Relaxed surfaces of LaThPd2As2O2 (P4mm)

Miller indices refer to the conventional cell with roughly a = 4.2 Å, c = 8.1 Å. A slab's termination, or an adsorbate's site, needn't be the most stable one. Unless it was free, the lattice is the bulk crystal's, which may come from another functional.

A (102) slab (6 As, 3 La, 6 O, 6 Pd and 3 Th atoms), relaxed in RPBE with the first 8 atoms held:
24
Lattice="4.1933 0 0 0 11.9114 0 0 0 23.1639" pbc="T T F"
O 2.097 8.966 10.798
Pd 2.097 3.09 10.877
As 2.097 0.591 11.351
Th 2.097 6.703 11.507
La 0 9.954 11.778
As 0 4.107 11.886
O 0 7.49 12.287
Pd 0 1.614 12.366
O 2.097 11.763 7.959
As 2.097 3.509 8.386
Pd 2.097 6.052 8.398
As 0 7.311 8.474
Th 2.097 9.643 8.643
La 0 0.902 8.76
Pd 0 4.49 9.33
O 0 10.466 9.334
O 2.097 6.017 13.784
Pd 2.097 0.274 13.92
Th 2.097 3.78 14.31
La 0 7.006 14.632
As 2.097 9.323 14.651
As 0 1.244 14.873
Pd 0 10.596 14.861
O 0 4.602 15.123

A (102) slab (6 As, 3 La, 6 O, 6 Pd and 3 Th atoms), relaxed in RPBE with the first 12 atoms held:
24
Lattice="4.1933 0 0 0 11.9114 0 0 0 23.1639" pbc="T T F"
O 2.097 11.763 6.709
As 2.097 3.509 7.136
Pd 2.097 6.052 7.148
As 0 7.311 7.224
Th 2.097 9.643 7.393
La 0 0.902 7.51
Pd 0 4.49 8.08
O 0 10.466 8.084
O 2.097 8.966 9.548
Pd 2.097 3.09 9.627
As 2.097 0.591 10.101
Th 2.097 6.703 10.257
As 0 4.031 10.617
La 0 9.943 10.608
O 0 7.421 11.01
Pd 0 1.453 11.221
O 2.097 5.945 12.515
Pd 2.097 0.238 12.74
Th 2.097 3.713 13.052
La 0 6.933 13.378
As 2.097 9.24 13.389
Pd 0 10.525 13.628
As 0 1.178 13.724
O 0 4.543 13.867

A (102) slab (6 As, 3 La, 6 O, 6 Pd and 3 Th atoms), relaxed in RPBE with the first 12 atoms held:
24
Lattice="4.1933 0 0 0 11.9114 0 0 0 23.1639" pbc="T T F"
O 0 4.602 6.79
As 0 1.244 7.041
Pd 0 10.596 7.053
La 0 7.006 7.281
As 2.097 9.323 7.263
Th 2.097 3.78 7.604
Pd 2.097 0.274 7.994
O 2.097 6.017 8.13
Pd 0 1.614 9.548
O 0 7.49 9.627
As 0 4.107 10.028
La 0 9.954 10.136
Th 2.097 6.743 10.475
As 2.097 0.705 10.568
O 2.097 9.021 11.04
Pd 2.097 3.272 11.162
O 0 10.54 12.543
Pd 0 4.505 12.661
La 0 0.968 13.152
Th 2.097 9.707 13.245
As 0 7.402 13.402
Pd 2.097 6.121 13.499
As 2.097 3.568 13.655
O 2.097 11.804 13.954

A (102) slab with CO added as an adsorbate (12 As, 1 C, 6 La, 13 O, 12 Pd and 6 Th atoms), relaxed in RPBE with the first 24 atoms held:
50
Lattice="8.3865 0 0 0 11.9114 0 0 0 23.1639" pbc="T T F"
O 2.097 11.763 6.709
O 6.29 11.763 6.709
As 2.097 3.509 7.136
As 6.29 3.509 7.136
Pd 2.097 6.052 7.148
Pd 6.29 6.052 7.148
As 0 7.311 7.224
As 4.193 7.311 7.224
Th 2.097 9.643 7.393
Th 6.29 9.643 7.393
La 0 0.902 7.51
La 4.193 0.902 7.51
Pd 0 4.49 8.08
Pd 4.193 4.49 8.08
O 0 10.466 8.084
O 4.193 10.466 8.084
O 2.097 8.966 9.548
O 6.29 8.966 9.548
Pd 2.097 3.09 9.627
Pd 6.29 3.09 9.627
As 2.097 0.591 10.101
As 6.29 0.591 10.101
Th 2.097 6.703 10.257
Th 6.29 6.703 10.257
As 0 3.998 10.633
As 4.193 4.009 10.631
La 4.193 9.948 10.582
La 0 9.955 10.654
O 0 7.391 11.027
O 4.193 7.381 11.013
Pd 0 1.424 11.21
Pd 4.193 1.458 11.22
O 2.097 5.958 12.552
O 6.29 5.958 12.552
Pd 2.054 0.168 12.768
Pd 6.332 0.168 12.768
Th 2.075 3.703 13.064
Th 6.311 3.703 13.064
As 2.088 9.327 13.125
As 6.299 9.327 13.125
La 0 6.94 13.447
La 4.193 6.899 13.368
Pd 4.193 10.488 13.615
As 4.193 1.106 13.691
As 0 1.212 13.726
O 4.193 4.515 13.874
O 0 4.562 13.876
Pd 0 10.442 14.122
C 0 9.337 15.772
O 0 8.182 16.065

A (102) slab (12 As, 6 La, 12 O, 12 Pd and 6 Th atoms), relaxed in RPBE with the first 24 atoms held:
48
Lattice="8.3865 0 0 0 11.9114 0 0 0 23.1639" pbc="T T F"
O 2.097 11.763 6.709
O 6.29 11.763 6.709
As 2.097 3.509 7.136
As 6.29 3.509 7.136
Pd 2.097 6.052 7.148
Pd 6.29 6.052 7.148
As 0 7.311 7.224
As 4.193 7.311 7.224
Th 2.097 9.643 7.393
Th 6.29 9.643 7.393
La 0 0.902 7.51
La 4.193 0.902 7.51
Pd 0 4.49 8.08
Pd 4.193 4.49 8.08
O 0 10.466 8.084
O 4.193 10.466 8.084
O 2.097 8.966 9.548
O 6.29 8.966 9.548
Pd 2.097 3.09 9.627
Pd 6.29 3.09 9.627
As 2.097 0.591 10.101
As 6.29 0.591 10.101
Th 2.097 6.703 10.257
Th 6.29 6.703 10.257
As 0 4.041 10.614
As 4.193 4.04 10.614
La 0 9.949 10.609
La 4.193 9.949 10.611
O 0 7.426 11.012
O 4.193 7.425 11.012
Pd 0 1.462 11.213
Pd 4.193 1.464 11.214
O 2.096 5.958 12.522
O 6.29 5.958 12.522
Pd 2.096 0.237 12.737
Pd 6.29 0.237 12.737
Th 2.096 3.721 13.045
Th 6.291 3.721 13.045
La 0 6.938 13.38
La 4.193 6.937 13.38
As 2.098 9.255 13.391
As 6.288 9.255 13.391
Pd 0 10.53 13.634
Pd 4.193 10.534 13.639
As 0 1.187 13.712
As 4.193 1.186 13.713
O 0 4.546 13.863
O 4.193 4.546 13.863
